Relaxed structures from a DFT study of SiHCl3 adsorbed on hydroxylated α-Al2O3(0001), with 15.3 bridging OH per nm²

They can include metastable forms and reference structures, such as a clean host or a free molecule. Learned potentials proposed many of the starting structures, and made any amorphous part.

A slab (Al49Cl3H22O84Si), relaxed in r2SCAN+rVV10 with the first 35 atoms held:
159
Lattice="12.5758 0 0 -6.2879 10.891 0 0 0 28" pbc="T T F"
Al 0.001 0 5
Al 8.085 1.556 5
Al 3.594 3.112 5
Al -0.897 4.668 5
Al 7.187 6.224 5
Al 2.696 7.78 5
Al -1.796 9.335 5
O 11.002 0.59 5.137
O 1.299 1.069 5.137
O 3.871 1.453 5.137
O 6.511 2.146 5.137
O 9.383 2.625 5.137
O -0.621 3.009 5.137
O 2.019 3.702 5.137
O 4.892 4.181 5.137
O 7.464 4.565 5.137
O -2.472 5.258 5.137
O 0.401 5.737 5.137
O 2.972 6.121 5.137
O 5.612 6.814 5.137
O -4.091 7.293 5.137
O -1.519 7.677 5.137
O 1.121 8.369 5.137
O 3.994 8.848 5.137
O 6.565 9.233 5.137
O -3.37 9.925 5.137
O -0.498 10.404 5.137
O 2.074 10.789 5.137
Al 5.391 1.038 6.002
Al 0.899 2.594 6.002
Al 8.984 4.149 6.002
Al 4.492 5.705 6.002
Al 0.001 7.261 6.002
Al -4.49 8.817 6.002
Al 3.594 10.373 6.002
Al 2.696 0.519 6.281
Al 10.78 2.075 6.281
Al 6.289 3.631 6.281
Al 1.797 5.187 6.281
Al -2.694 6.742 6.281
Al 5.391 8.299 6.281
Al 0.899 9.854 6.28
O 4.275 0.065 7.28
O 6.789 0.559 7.277
O 9.598 0.933 7.279
O -0.216 1.621 7.28
O 2.297 2.115 7.277
O 5.106 2.49 7.279
O 7.869 3.177 7.28
O 10.382 3.671 7.278
O 0.615 4.044 7.279
O 3.377 4.733 7.281
O 5.891 5.227 7.279
O 8.7 5.601 7.279
O -1.115 6.289 7.28
O 1.4 6.782 7.278
O 4.208 7.156 7.28
O 6.969 7.844 7.282
O -3.093 8.338 7.279
O -0.284 8.712 7.278
O 2.479 9.401 7.28
O 4.992 9.894 7.279
O -4.775 10.268 7.279
Al 3.594 3.11 8.149
Al 0.002 -0.001 8.151
Al 8.086 1.554 8.15
Al -0.897 4.666 8.151
Al 7.189 6.222 8.152
Al 2.696 7.779 8.15
Al -1.795 9.334 8.151
Al 5.387 1.038 8.611
Al 0.896 2.595 8.612
Al 8.982 4.149 8.611
Al 4.488 5.706 8.611
Al -0.003 7.261 8.611
Al -4.494 8.817 8.612
Al 3.591 10.373 8.612
O 8.36 0.119 9.464
O 11.186 0.477 9.469
O 1.112 0.964 9.466
O 3.866 1.676 9.459
O 6.698 2.033 9.463
O 9.198 2.52 9.466
O -0.623 3.232 9.463
O 2.204 3.592 9.468
O 4.705 4.078 9.468
O 7.462 4.788 9.464
O -2.289 5.145 9.468
O 0.212 5.63 9.463
O 2.972 6.342 9.469
O 5.793 6.699 9.474
O 8.297 7.187 9.467
O -1.521 7.9 9.464
O 1.305 8.26 9.463
O 3.808 8.743 9.467
O 6.563 9.455 9.465
O -3.187 9.813 9.468
O -0.685 10.3 9.466
Al 2.695 0.518 10.388
Al 10.781 2.073 10.387
Al 6.291 3.628 10.382
Al 1.793 5.184 10.389
Al -2.693 6.741 10.387
Al 5.392 8.296 10.388
Al 0.898 9.852 10.387
Al 12.554 0.021 10.722
Al 8.064 1.574 10.721
Al 3.574 3.129 10.719
Al -0.92 4.687 10.723
Al 7.165 6.243 10.726
Al 2.672 7.799 10.719
Al -1.82 9.357 10.722
O 5.121 2.649 11.547
O 6.939 0.444 11.611
H 4.819 0.604 11.645
O 9.605 1.097 11.567
O -0.423 1.542 11.628
O 2.444 2.003 11.603
H 0.33 2.157 11.648
O 7.665 3.096 11.627
O -2.045 3.554 11.611
H 8.422 3.706 11.648
O 0.622 4.211 11.566
O 3.176 4.651 11.639
O 6.047 5.105 11.62
H 3.922 5.276 11.627
O 8.707 5.767 11.569
O -1.32 6.21 11.628
O 1.533 6.672 11.586
H -0.566 6.823 11.643
O 4.209 7.325 11.581
O 6.763 7.764 11.63
O -2.944 8.223 11.61
O -0.279 8.882 11.569
O 2.272 9.318 11.629
O 5.144 9.777 11.615
O -4.769 10.436 11.569
O -2.221 10.878 11.628
H 7.517 8.378 11.651
H 3.022 9.937 11.65
H 7.335 0.159 12.438
H 2.818 1.739 12.446
H -1.651 3.271 12.439
H 6.476 4.789 12.42
H -2.549 7.939 12.437
H 5.555 9.495 12.436
H 9.773 1.353 12.473
H 5.298 2.839 12.467
H 0.794 4.451 12.477
H 8.876 6.024 12.475
H 1.839 6.422 12.459
H 4.351 7.654 12.469
H -0.116 9.147 12.474
H -4.6 10.696 12.474
H 4.435 5.553 13.801
Cl 3.914 2.834 14.702
Cl 1.682 5.313 14.746
Si 3.672 4.854 14.833
Cl 4.346 5.437 16.665

A slab (Al49Cl3H22O84Si), relaxed in r2SCAN+rVV10 with the first 35 atoms held:
159
Lattice="12.5758 0 0 -6.2879 10.891 0 0 0 28" pbc="T T F"
Al 0.001 0 5
Al 8.085 1.556 5
Al 3.594 3.112 5
Al -0.897 4.668 5
Al 7.187 6.224 5
Al 2.696 7.78 5
Al -1.796 9.335 5
O 11.002 0.59 5.137
O 1.299 1.069 5.137
O 3.871 1.453 5.137
O 6.511 2.146 5.137
O 9.383 2.625 5.137
O -0.621 3.009 5.137
O 2.019 3.702 5.137
O 4.892 4.181 5.137
O 7.464 4.565 5.137
O -2.472 5.258 5.137
O 0.401 5.737 5.137
O 2.972 6.121 5.137
O 5.612 6.814 5.137
O -4.091 7.293 5.137
O -1.519 7.677 5.137
O 1.121 8.369 5.137
O 3.994 8.848 5.137
O 6.565 9.233 5.137
O -3.37 9.925 5.137
O -0.498 10.404 5.137
O 2.074 10.789 5.137
Al 5.391 1.038 6.002
Al 0.899 2.594 6.002
Al 8.984 4.149 6.002
Al 4.492 5.705 6.002
Al 0.001 7.261 6.002
Al -4.49 8.817 6.002
Al 3.594 10.373 6.002
Al 2.696 0.52 6.279
Al 10.778 2.075 6.277
Al 6.289 3.632 6.283
Al 1.799 5.188 6.278
Al -2.695 6.741 6.283
Al 5.39 8.296 6.282
Al 0.902 9.854 6.28
O 4.276 0.059 7.289
O 6.784 0.552 7.284
O 9.595 0.93 7.276
O -0.223 1.624 7.268
O 2.298 2.114 7.274
O 5.103 2.483 7.28
O 7.869 3.176 7.277
O 10.38 3.672 7.274
O 0.611 4.047 7.275
O 3.379 4.732 7.275
O 5.893 5.226 7.278
O 8.7 5.604 7.277
O -1.113 6.292 7.279
O 1.4 6.78 7.274
O 4.212 7.154 7.277
O 6.974 7.847 7.282
O -3.093 8.351 7.293
O -0.278 8.717 7.284
O 2.482 9.397 7.278
O 4.992 9.891 7.273
O -4.768 10.269 7.29
Al 12.563 0.001 8.139
Al 3.592 3.116 8.149
Al 8.087 1.554 8.152
Al -0.905 4.67 8.151
Al 7.19 6.223 8.157
Al 2.702 7.772 8.152
Al -1.783 9.334 8.15
Al 5.394 1.039 8.617
Al 0.884 2.618 8.593
Al 8.979 4.146 8.612
Al 4.498 5.7 8.616
Al 0.009 7.254 8.613
Al -4.491 8.818 8.622
Al 3.585 10.364 8.613
O 1.069 0.976 9.42
O -1.527 7.898 9.446
O 8.356 0.114 9.462
O 11.176 0.47 9.462
O 3.864 1.643 9.466
O 6.703 2.033 9.456
O 9.199 2.514 9.458
O -0.628 3.231 9.457
O 2.212 3.583 9.451
O 4.711 4.06 9.458
O 7.468 4.791 9.463
O -2.286 5.142 9.46
O 0.22 5.624 9.463
O 2.978 6.335 9.461
O 5.804 6.7 9.467
O 8.307 7.192 9.47
O 1.32 8.251 9.453
O 3.818 8.736 9.464
O 6.568 9.46 9.466
O -3.168 9.847 9.537
O -0.701 10.309 9.518
Al 2.596 0.567 10.286
Al 10.773 2.068 10.388
Al 6.303 3.631 10.402
Al 1.81 5.171 10.39
Al -2.689 6.723 10.393
Al 5.397 8.289 10.398
Al 0.928 9.836 10.401
Al 12.536 0.011 10.717
Al 8.063 1.572 10.721
Al 3.606 3.123 10.729
Al -0.912 4.676 10.721
Al 7.171 6.241 10.736
Al 2.685 7.785 10.724
Al -1.778 9.297 10.723
O 2.498 1.951 11.525
O 5.144 2.657 11.532
O -0.227 8.83 11.515
O -4.742 10.481 11.548
O 6.92 0.438 11.59
O 9.6 1.091 11.562
O -0.424 1.538 11.608
H 0.3 2.185 11.626
O 7.673 3.092 11.619
O -2.049 3.551 11.596
O 0.629 4.186 11.563
O 3.17 4.633 11.621
O 6.036 5.115 11.596
O 8.715 5.768 11.568
O -1.314 6.194 11.613
O 1.554 6.652 11.6
H -0.56 6.807 11.648
O 4.225 7.317 11.567
O 6.772 7.767 11.626
O -2.918 8.216 11.604
O 2.287 9.31 11.618
O 5.149 9.775 11.616
H 8.43 3.7 11.656
H 3.926 5.242 11.67
H 7.526 8.378 11.668
H 3.036 9.926 11.663
H 5.148 0.468 11.846
O -1.949 10.798 12.033
H 7.198 0.223 12.487
H 9.758 1.312 12.479
H 2.505 1.834 12.482
H 5.322 2.661 12.476
H -1.706 3.289 12.453
H 0.792 4.434 12.474
H 6.337 4.826 12.46
H 8.891 5.976 12.485
H 1.906 6.393 12.455
H 4.388 7.544 12.482
H -2.595 7.951 12.47
H -0.053 8.886 12.459
H 5.513 9.509 12.463
H -4.684 10.793 12.458
H -3.31 9.617 13.605
Si -2.231 10.607 13.734
Cl 5.539 1.181 14.342
Cl 2.497 1.074 14.494
Cl -0.988 9.039 14.573

A slab (Al49Cl3H22O84Si), relaxed in r2SCAN+rVV10 with the first 35 atoms held:
159
Lattice="12.5758 0 0 -6.2879 10.891 0 0 0 28" pbc="T T F"
Al 0.001 0 5
Al 8.085 1.556 5
Al 3.594 3.112 5
Al -0.897 4.668 5
Al 7.187 6.224 5
Al 2.696 7.78 5
Al -1.796 9.335 5
O 11.002 0.59 5.137
O 1.299 1.069 5.137
O 3.871 1.453 5.137
O 6.511 2.146 5.137
O 9.383 2.625 5.137
O -0.621 3.009 5.137
O 2.019 3.702 5.137
O 4.892 4.181 5.137
O 7.464 4.565 5.137
O -2.472 5.258 5.137
O 0.401 5.737 5.137
O 2.972 6.121 5.137
O 5.612 6.814 5.137
O -4.091 7.293 5.137
O -1.519 7.677 5.137
O 1.121 8.369 5.137
O 3.994 8.848 5.137
O 6.565 9.233 5.137
O -3.37 9.925 5.137
O -0.498 10.404 5.137
O 2.074 10.789 5.137
Al 5.391 1.038 6.002
Al 0.899 2.594 6.002
Al 8.984 4.149 6.002
Al 4.492 5.705 6.002
Al 0.001 7.261 6.002
Al -4.49 8.817 6.002
Al 3.594 10.373 6.002
Al 2.696 0.519 6.281
Al 10.78 2.075 6.281
Al 6.289 3.631 6.281
Al 1.797 5.187 6.28
Al -2.694 6.743 6.281
Al 5.39 8.298 6.281
Al 0.899 9.854 6.281
O 4.275 0.066 7.28
O 6.789 0.56 7.279
O 9.598 0.933 7.279
O -0.216 1.621 7.281
O 2.298 2.115 7.277
O 5.107 2.489 7.279
O 7.867 3.177 7.283
O 10.381 3.67 7.279
O 0.614 4.044 7.278
O 3.377 4.733 7.279
O 5.891 5.227 7.278
O 8.699 5.6 7.28
O -1.115 6.288 7.28
O 1.399 6.782 7.278
O 4.208 7.156 7.279
O 6.97 7.845 7.281
O -3.093 8.338 7.278
O -0.284 8.712 7.279
O 2.479 9.4 7.28
O 4.992 9.894 7.278
O -4.775 10.268 7.279
Al 3.595 3.111 8.148
Al 8.087 1.554 8.152
Al -0.897 4.666 8.151
Al 7.187 6.222 8.152
Al 2.696 7.777 8.15
Al -1.796 9.334 8.151
Al -6.286 10.889 8.152
Al 5.386 1.039 8.611
Al 0.895 2.593 8.611
Al 8.98 4.15 8.612
Al 4.489 5.707 8.611
Al -0.004 7.261 8.611
Al -4.494 8.818 8.612
Al 3.592 10.373 8.611
O 8.36 0.121 9.462
O 11.186 0.477 9.468
O 1.112 0.964 9.466
O 3.869 1.677 9.464
O 6.69 2.032 9.478
O 9.195 2.519 9.468
O -0.623 3.232 9.463
O 2.202 3.59 9.464
O 4.706 4.078 9.464
O 7.461 4.787 9.466
O -2.289 5.146 9.469
O 0.213 5.631 9.466
O 2.969 6.344 9.463
O 5.796 6.7 9.469
O 8.298 7.187 9.467
O -1.522 7.9 9.463
O 1.304 8.256 9.466
O 3.807 8.743 9.466
O 6.563 9.456 9.464
O -3.187 9.814 9.468
O -0.685 10.301 9.464
Al 2.695 0.517 10.39
Al 10.782 2.073 10.386
Al 6.287 3.63 10.39
Al 1.796 5.185 10.387
Al -2.693 6.742 10.389
Al 5.391 8.296 10.388
Al 0.897 9.85 10.38
Al 12.554 0.019 10.724
Al 8.064 1.574 10.725
Al 3.566 3.13 10.714
Al -0.921 4.689 10.723
Al 7.165 6.245 10.723
Al 2.672 7.798 10.722
Al -1.817 9.356 10.722
O 6.951 0.435 11.622
O 9.607 1.097 11.567
O -0.423 1.541 11.628
O 2.446 1.998 11.608
O 5.105 2.668 11.582
O 7.665 3.096 11.633
O -2.046 3.555 11.609
H 8.421 3.709 11.649
O 0.62 4.21 11.567
O 3.169 4.651 11.625
O 6.045 5.11 11.618
H 3.916 5.274 11.647
O 8.706 5.768 11.571
O -1.321 6.21 11.628
O 1.546 6.666 11.607
O 4.214 7.32 11.567
O 6.763 7.765 11.629
O -2.943 8.224 11.61
O -0.276 8.882 11.566
O 2.275 9.321 11.625
O 5.14 9.777 11.61
H 3.034 9.929 11.64
O -4.769 10.434 11.57
O -2.218 10.878 11.627
H 4.818 0.606 11.654
H 0.331 2.154 11.652
H -0.569 6.826 11.652
H 7.515 8.381 11.652
H 7.392 0.087 12.402
H 2.846 1.724 12.437
H -1.653 3.271 12.437
H 6.461 4.827 12.436
H 1.93 6.389 12.441
H -2.55 7.949 12.442
H 5.534 9.493 12.438
H 9.788 1.342 12.473
H 5.18 3.043 12.46
H 0.791 4.46 12.473
H 8.874 6.031 12.475
H 4.383 7.571 12.474
H -0.126 9.166 12.468
H -4.597 10.694 12.475
H 6.821 1.978 13.837
Cl 4.108 2.041 14.821
Si 6.039 1.397 14.934
Cl -0.201 10.251 14.851
Cl 6.807 1.98 16.725

A slab (Al49Cl3H22O84Si), relaxed in r2SCAN+rVV10 with the first 35 atoms held:
159
Lattice="12.5758 0 0 -6.2879 10.891 0 0 0 28" pbc="T T F"
Al 0.001 0 5
Al 8.085 1.556 5
Al 3.594 3.112 5
Al -0.897 4.668 5
Al 7.187 6.224 5
Al 2.696 7.78 5
Al -1.796 9.335 5
O 11.002 0.59 5.137
O 1.299 1.069 5.137
O 3.871 1.453 5.137
O 6.511 2.146 5.137
O 9.383 2.625 5.137
O -0.621 3.009 5.137
O 2.019 3.702 5.137
O 4.892 4.181 5.137
O 7.464 4.565 5.137
O -2.472 5.258 5.137
O 0.401 5.737 5.137
O 2.972 6.121 5.137
O 5.612 6.814 5.137
O -4.091 7.293 5.137
O -1.519 7.677 5.137
O 1.121 8.369 5.137
O 3.994 8.848 5.137
O 6.565 9.233 5.137
O -3.37 9.925 5.137
O -0.498 10.404 5.137
O 2.074 10.789 5.137
Al 5.391 1.038 6.002
Al 0.899 2.594 6.002
Al 8.984 4.149 6.002
Al 4.492 5.705 6.002
Al 0.001 7.261 6.002
Al -4.49 8.817 6.002
Al 3.594 10.373 6.002
Al 2.696 0.519 6.281
Al 10.78 2.075 6.281
Al 6.289 3.631 6.28
Al 1.797 5.187 6.281
Al -2.695 6.742 6.28
Al 5.39 8.299 6.281
Al 0.899 9.854 6.28
O 4.275 0.065 7.28
O 6.789 0.558 7.277
O 9.598 0.933 7.279
O -0.216 1.622 7.281
O 2.297 2.117 7.28
O 5.106 2.489 7.278
O 7.869 3.177 7.28
O 10.383 3.67 7.278
O 0.615 4.044 7.28
O 3.375 4.732 7.281
O 5.889 5.226 7.277
O 8.699 5.6 7.278
O -1.115 6.289 7.279
O 1.399 6.782 7.277
O 4.207 7.156 7.279
O 6.97 7.845 7.28
O -3.093 8.338 7.278
O -0.284 8.712 7.278
O 2.479 9.401 7.279
O 4.992 9.894 7.278
O -4.775 10.269 7.279
Al -0.897 4.667 8.149
Al 2.695 7.778 8.15
Al -1.796 9.333 8.15
Al 8.086 1.554 8.151
Al 3.596 3.11 8.15
Al 7.187 6.222 8.151
Al -6.287 10.89 8.151
Al 5.388 1.038 8.61
Al 0.895 2.595 8.612
Al 8.979 4.149 8.611
Al 4.488 5.706 8.611
Al -0.002 7.262 8.611
Al -4.495 8.816 8.611
Al 3.591 10.373 8.612
O 8.36 0.12 9.463
O 11.186 0.478 9.469
O 1.111 0.966 9.467
O 3.866 1.676 9.458
O 6.696 2.033 9.464
O 9.197 2.52 9.466
O -0.621 3.232 9.467
O 2.198 3.589 9.481
O 4.701 4.075 9.464
O 7.46 4.788 9.462
O -2.29 5.145 9.465
O 0.213 5.631 9.464
O 2.969 6.342 9.464
O 5.796 6.702 9.465
O 8.297 7.187 9.465
O -1.522 7.899 9.463
O 1.305 8.259 9.463
O 3.807 8.743 9.465
O 6.563 9.456 9.463
O -3.187 9.812 9.466
O -0.685 10.299 9.465
Al 2.695 0.516 10.378
Al 10.779 2.073 10.389
Al 6.289 3.628 10.386
Al 1.796 5.188 10.392
Al -2.696 6.74 10.386
Al 5.39 8.296 10.388
Al 0.899 9.852 10.386
Al 12.554 0.019 10.723
Al 8.062 1.577 10.722
Al 3.575 3.13 10.721
Al -0.924 4.687 10.715
Al 7.163 6.242 10.722
Al 2.673 7.801 10.719
Al -1.819 9.353 10.721
O 6.936 0.443 11.607
H 4.831 0.595 11.637
O 9.602 1.099 11.568
O -0.424 1.54 11.631
O 2.462 1.993 11.625
O 5.117 2.648 11.554
O 7.658 3.097 11.627
O -2.046 3.555 11.608
O 0.613 4.224 11.591
O 3.179 4.653 11.641
O 6.029 5.112 11.597
H 3.931 5.271 11.641
O 8.704 5.765 11.565
O -1.321 6.208 11.625
O 1.541 6.67 11.595
H -0.571 6.828 11.64
O 4.212 7.321 11.565
O 6.762 7.763 11.628
O -2.945 8.222 11.608
O -0.278 8.878 11.566
O 2.27 9.319 11.628
O 5.14 9.778 11.608
O -4.767 10.436 11.565
O -2.217 10.878 11.624
H 0.326 2.156 11.666
H 8.409 3.715 11.652
H 7.516 8.377 11.65
H 3.023 9.933 11.651
H 7.325 0.162 12.438
H 2.913 1.651 12.402
H -1.651 3.274 12.436
H 6.377 4.838 12.448
H 1.912 6.427 12.447
H -2.555 7.938 12.438
H 5.526 9.492 12.439
H 9.769 1.355 12.474
H 5.29 2.884 12.465
H 0.708 4.602 12.466
H 8.87 6.014 12.474
H 4.376 7.555 12.478
H -0.111 9.133 12.472
H -4.605 10.697 12.471
H 2.193 3.412 13.799
Cl 4.924 3.814 14.752
Cl 2.538 6.132 14.783
Si 2.91 4.126 14.855
Cl 2.277 3.449 16.669
